Relaxed structures: Pn-3m SiC2N4(100) on Fm-3m MgO(100)

1 cell of SiC2N4(100) on 5 of MgO(100), with [001] along [01-3]; the film is strained by −0.3% and −0.3% in the plane and −0.6% along its normal. The learned potential PET-MAD placed the film on the substrate, for up to three pairs of terminations. DFT then relaxed up to 6 Å on each side of the interface, with the rest of the substrate held and the rest of the film rigid, and the same atoms of each slab alone.

The strained slab of Pn-3m SiC2N4(100) alone (12 C, 24 N and 6 Si atoms), relaxed in r2SCAN+rVV10:
42
Lattice="2.9591 5.9181 0 -5.9181 2.9591 0 0 0 32" pbc="T T F"
N -2.627 5.941 7.516
C -1.847 5.073 7.621
N -1.072 4.043 7.77
Si 0.296 3.856 8.586
N 0.741 2.326 9.011
N 1.111 5.072 9.399
C -4.286 4.628 9.507
C 0.884 6.236 9.687
N -2.207 1.463 10.006
N -3.454 3.929 10.007
Si -2.835 2.698 10.967
N -4.064 2.078 11.925
N -1.589 3.311 11.918
C -0.608 3.433 12.611
C -2.085 7.864 12.609
N 0.381 3.541 13.298
N -3.068 7.741 13.294
Si 1.615 4.164 14.261
N 0.988 5.397 15.222
N -3.687 5.896 15.236
C -3.567 4.913 15.921
C 0.871 6.376 15.918
N -2.201 1.45 16.596
N -3.442 3.921 16.592
Si -2.825 2.688 17.557
N -4.064 2.078 18.522
N -1.589 3.311 18.515
C -0.608 3.433 19.208
C -2.085 7.864 19.206
N 0.381 3.541 19.895
N -3.068 7.741 19.891
Si 1.632 4.127 20.821
N -3.645 5.801 21.72
N 1.056 5.327 21.863
C 0.522 6.293 22.301
C -3.844 4.837 22.399
N 0.046 7.35 22.673
N -4.031 3.877 23.113
Si -4.154 2.248 23.378
N -2.377 7.468 24.21
C 2.523 5.145 24.738
N 1.575 5.66 25.199
